Relaxed crystal structures

FeMoO4 (I41md), relaxed in r2SCAN+U:
{"group": "I4_1md", "cell": {"a": 6.599, "c": 6.018}, "sites": [["Fe", "4a", 0, 0, 0], ["Mo", "4a", 0, 0, 0.4894], ["O", "8b", 0, 0.2026, 0.2675], ["O", "8b", 0, 0.197, 0.7426]]}

FeMo2O6 (P-421m), relaxed in r2SCAN+U:
{"group": "P-42_1m", "cell": {"a": 4.619, "c": 9.382}, "sites": [["Fe", "2c", 0, 0.5, 0.0815], ["Mo", "2c", 0, 0.5, 0.4173], ["Mo", "2c", 0, 0.5, 0.7637], ["O", "4e", 0.3034, 0.8034, 0.0825], ["O", "4e", 0.3023, 0.8023, 0.414], ["O", "4e", 0.2909, 0.7909, 0.7462]]}

FeMoO4 (I41md), relaxed in PBE+U:
{"group": "I4_1md", "cell": {"a": 6.559, "c": 6.263}, "sites": [["Fe", "4a", 0, 0, 0], ["Mo", "4a", 0, 0, 0.4812], ["O", "8b", 0, 0.1936, 0.2492], ["O", "8b", 0, 0.2092, 0.7526]]}
